Relaxed structures: Fm-3m Au(111) on Cmce Bi2TeO6(111)

9 cells of Au(111) on 1 of Bi2TeO6(111), with [2-31] along [10-1]; the film is strained by +0.3% and −2.8% in the plane and +1.7% along its normal. The learned potential PET-MAD placed the film on the substrate, for up to three pairs of terminations. DFT then relaxed up to 6 Å on each side of the interface, with the rest of the substrate held and the rest of the film rigid, and the same atoms of each slab alone.

The interface (Au45Bi20O60Te10), relaxed in r2SCAN+rVV10:
135
Lattice="7.591 0 0 -1.8938 8.4611 0 0 0 43.2" pbc="T T F"
O 2.415 4.048 6.614
Bi 3.683 1.996 6.749
Bi -0.098 1.987 6.927
O 1.798 0.801 6.98
O 5.729 0.807 6.951
O 5.335 3.479 7.488
O 1.575 6.793 7.516
O 5.987 6.896 7.755
O -0.036 4.543 7.923
Te 1.942 5.052 8.141
Te 5.71 5.142 8.234
O 3.85 5.539 8.551
O 3.783 1.239 8.782
Bi 0.11 8.163 8.847
O -0.043 1.168 8.883
O 1.984 3.424 9.126
Bi 3.811 8.377 9.132
O 1.662 5.993 9.889
O 5.963 4.871 10.076
Bi 3.697 2.671 10.629
Bi 0.144 2.721 10.666
O 5.632 1.395 10.827
O 1.931 1.419 10.885
O 5.349 7.519 10.956
Te 1.878 5.907 11.83
Te 5.673 5.907 11.83
O -0.031 6.384 11.835
O 2.182 7.759 11.752
O 3.776 5.477 11.929
O 1.599 4.069 11.968
O 5.952 4.194 12.509
O -0.02 1.908 12.75
O 3.776 1.871 12.759
Bi 5.637 0.627 13.008
Bi 1.915 0.644 13.079
O 5.677 6.763 13.58
O 1.882 5.902 13.778
Bi -0.053 3.561 14.28
Bi 3.816 3.577 14.351
O 1.882 2.296 14.608
O 5.677 2.334 14.6
O 3.501 0.011 14.849
O 0.263 0.135 15.391
O 3.784 7.189 15.43
Te 1.886 6.758 15.529
Te 5.681 6.758 15.529
O -0.012 6.328 15.628
O 5.403 4.921 15.667
O 2.164 5.045 16.208
O 3.784 2.759 16.449
O -0.012 2.722 16.458
Bi 1.849 1.478 16.706
Bi 5.718 1.495 16.778
O 1.89 7.614 17.279
O 5.685 6.754 17.477
Bi 0.029 4.429 18.05
Bi 3.751 4.412 17.979
O 5.685 3.148 18.307
O 1.89 3.185 18.299
O 7.305 0.862 18.548
O 4.043 1.004 19.029
O 3.777 7.14 19.154
Te 1.894 7.61 19.235
Te 5.661 7.589 19.217
O -0.024 8.098 19.25
O 1.573 5.78 19.377
O 5.982 5.951 20.006
O 0.013 3.575 20.16
O 3.775 3.583 20.163
Bi 1.983 2.342 20.396
Bi 5.629 2.345 20.351
O 7.231 0.054 20.98
O 2.196 7.717 21.14
Bi 0.03 5.129 21.959
O 1.902 3.859 22.09
O 5.741 3.892 22.079
Bi 3.754 5.239 22.081
O 3.461 1.64 22.328
O -0.111 7.885 22.52
Te 5.611 8.262 22.817
Te 1.8 8.306 22.969
O 5.648 0.331 23.183
O 0.271 1.54 23.326
O 5.392 6.52 23.328
O 2.088 6.518 23.424
O 0.015 4.167 24.016
O 3.908 4.18 23.957
Bi 2.136 2.841 24.086
Bi 5.837 2.979 24.08
O 3.235 0.596 24.641
Au 3.567 0.24 26.843
Au 0.166 4.087 26.829
Au 5.009 4.989 26.79
Au 2.299 5.92 26.791
Au -0.487 6.86 26.799
Au 4.417 7.783 26.786
Au 0.772 1.213 26.878
Au 5.659 2.168 26.924
Au 2.888 3.123 26.976
Au 1.225 7.183 29.23
Au 5.232 0.58 29.26
Au 2.5 1.519 29.282
Au -0.232 2.487 29.296
Au 4.612 3.43 29.296
Au 1.845 4.386 29.299
Au -0.884 5.308 29.263
Au 3.965 6.239 29.258
Au -1.51 8.11 29.282
Au 6.955 0.926 31.66
Au 4.214 1.866 31.66
Au 1.474 2.807 31.66
Au 6.324 3.747 31.66
Au 3.583 4.687 31.66
Au 0.842 5.627 31.66
Au 5.693 6.567 31.66
Au 2.952 7.507 31.66
Au 0.211 8.447 31.66
Au 3.726 0.292 34.075
Au 0.985 1.232 34.075
Au 5.836 2.172 34.075
Au 3.095 3.112 34.075
Au 0.354 4.052 34.075
Au 5.204 4.992 34.075
Au 2.464 5.932 34.075
Au -0.277 6.872 34.075
Au 4.573 7.813 34.075
Au 5.347 0.603 36.553
Au 2.607 1.543 36.553
Au -0.134 2.483 36.553
Au 4.716 3.424 36.553
Au 1.975 4.364 36.553
Au -0.765 5.304 36.553
Au 4.085 6.244 36.553
Au 1.344 7.184 36.553
Au -1.397 8.124 36.553

The strained slab of Fm-3m Au(111) alone (Au45), relaxed in r2SCAN+rVV10:
45
Lattice="7.591 0 0 -1.8938 8.4611 0 0 0 23.04" pbc="T T F"
Au 3.564 0.2 6.692
Au 0.824 1.14 6.692
Au 5.674 2.08 6.692
Au 2.933 3.021 6.692
Au 0.192 3.961 6.692
Au 5.042 4.901 6.692
Au 2.302 5.841 6.692
Au -0.439 6.781 6.692
Au 4.411 7.721 6.692
Au 5.232 0.509 9.129
Au 2.492 1.45 9.129
Au -0.249 2.39 9.129
Au 4.601 3.33 9.129
Au 1.86 4.27 9.129
Au -0.881 5.21 9.129
Au 3.97 6.15 9.129
Au 1.229 7.09 9.129
Au -1.512 8.03 9.129
Au 6.904 0.825 11.523
Au 4.163 1.765 11.523
Au 1.423 2.705 11.523
Au 6.273 3.645 11.523
Au 3.532 4.585 11.523
Au 0.791 5.526 11.523
Au 5.642 6.466 11.523
Au 2.901 7.406 11.523
Au 0.16 8.346 11.523
Au 3.675 0.19 13.938
Au 0.934 1.13 13.938
Au 5.785 2.071 13.938
Au 3.044 3.011 13.938
Au 0.303 3.951 13.938
Au 5.153 4.891 13.938
Au 2.413 5.831 13.938
Au -0.328 6.771 13.938
Au 4.522 7.711 13.938
Au 5.296 0.502 16.416
Au 2.556 1.442 16.416
Au -0.185 2.382 16.416
Au 4.665 3.322 16.416
Au 1.924 4.262 16.416
Au -0.816 5.202 16.416
Au 4.034 6.143 16.416
Au 1.293 7.083 16.416
Au -1.448 8.023 16.416

The interface (Au45Bi20O60Te10), relaxed in r2SCAN+rVV10:
135
Lattice="7.591 0 0 -1.8938 8.4611 0 0 0 43.2" pbc="T T F"
O 5.007 4.561 6.585
O 1.85 0.783 7.146
Bi 0.14 1.989 7.064
Bi 4.16 2.17 7.124
O 5.882 0.809 7.159
O 1.673 6.871 7.488
O 2.172 3.449 7.951
O -0.099 4.643 7.981
O 5.749 6.951 8.222
Te 5.538 5.077 8.285
Te 1.807 5.241 8.291
O 5.341 3.182 8.721
O 3.663 5.498 8.914
O 3.793 1.149 9.031
O 0.042 1.195 9.075
Bi 0.048 8.317 9.104
Bi 3.989 8.23 9.24
O 1.3 5.634 10.059
O 5.969 5.063 10.226
Bi 3.827 2.638 10.726
Bi 0.008 2.745 10.86
O 1.903 1.464 10.971
O 5.691 1.461 11.055
O 5.313 7.604 11.225
O 2.243 7.712 11.691
Te 1.878 5.907 11.966
Te 5.673 5.907 11.966
O 1.599 4.069 12.104
O 3.776 5.477 12.065
O -0.013 6.421 12.07
O 5.952 4.194 12.645
O -0.02 1.908 12.886
O 3.776 1.871 12.895
Bi 5.637 0.627 13.143
Bi 1.915 0.644 13.215
O 5.677 6.763 13.716
O 1.882 5.902 13.914
Bi -0.053 3.561 14.415
Bi 3.816 3.577 14.487
O 1.882 2.296 14.744
O 5.677 2.334 14.735
O 3.501 0.011 14.985
O 0.263 0.135 15.527
O 3.784 7.189 15.565
Te 1.886 6.758 15.664
Te 5.681 6.758 15.664
O 5.403 4.921 15.802
O -0.012 6.328 15.763
O 2.164 5.045 16.344
O -0.012 2.722 16.593
O 3.784 2.759 16.585
Bi 1.849 1.478 16.842
Bi 5.718 1.495 16.913
O 1.89 7.614 17.415
O 5.685 6.754 17.613
Bi 3.751 4.412 18.114
Bi 0.029 4.429 18.186
O 5.685 3.148 18.443
O 1.89 3.185 18.434
O 7.305 0.862 18.684
O 0.007 8.042 19.105
O 4.088 0.983 19.213
Te 1.892 7.606 19.332
Te 5.723 7.604 19.387
O 1.659 5.77 19.473
O 3.802 7.229 19.629
O 6.047 5.882 20.034
O 0.015 3.585 20.265
O 3.783 3.562 20.331
Bi 5.681 2.323 20.466
Bi 1.867 2.411 20.582
O 0.243 0.005 21.122
O 1.553 7.691 21.275
Bi -0.182 5.325 22.039
O 5.685 3.965 22.125
Bi 3.783 5.253 22.089
O 1.837 3.976 22.206
O 5.657 0.298 22.619
O 0.332 1.806 22.861
O 5.539 6.517 23.004
Te 1.899 8.277 23.027
O 3.521 1.658 23.052
Te 5.691 8.394 23.097
O 0.031 7.969 23.443
O 2.365 6.704 23.825
O 3.839 4.248 24.011
Bi 5.645 3.045 24.15
O -0.153 4.346 24.122
Bi 1.738 3.1 24.167
O 7.225 0.165 24.904
Au -0.4 5.23 26.816
Au 1.722 7.087 26.802
Au -0.971 8.022 26.817
Au 5.646 0.532 26.915
Au 2.977 1.466 26.867
Au 4.445 6.172 26.873
Au 0.24 2.41 27.031
Au 5.088 3.366 26.983
Au 2.34 4.315 26.965
Au 7.382 0.805 29.316
Au 4.652 1.756 29.349
Au 1.258 5.548 29.322
Au 6.118 6.473 29.267
Au 3.37 7.408 29.306
Au 0.615 8.338 29.277
Au 1.929 2.702 29.355
Au 6.762 3.669 29.36
Au 4.015 4.608 29.354
Au 4.251 0.216 31.709
Au 1.51 1.156 31.709
Au 6.36 2.096 31.709
Au 3.619 3.036 31.709
Au 0.879 3.977 31.709
Au 5.729 4.917 31.709
Au 2.988 5.857 31.709
Au 0.248 6.797 31.709
Au 5.098 7.737 31.709
Au 5.872 0.522 34.125
Au 3.131 1.462 34.125
Au 0.391 2.402 34.125
Au 5.241 3.342 34.125
Au 2.5 4.282 34.125
Au -0.241 5.222 34.125
Au 4.61 6.162 34.125
Au 1.869 7.102 34.125
Au -0.872 8.043 34.125
Au -0.098 0.833 36.603
Au 4.753 1.773 36.603
Au 2.012 2.713 36.603
Au -0.729 3.653 36.603
Au 4.121 4.593 36.603
Au 1.381 5.534 36.603
Au -1.36 6.474 36.603
Au 3.49 7.414 36.603
Au 0.749 8.354 36.603
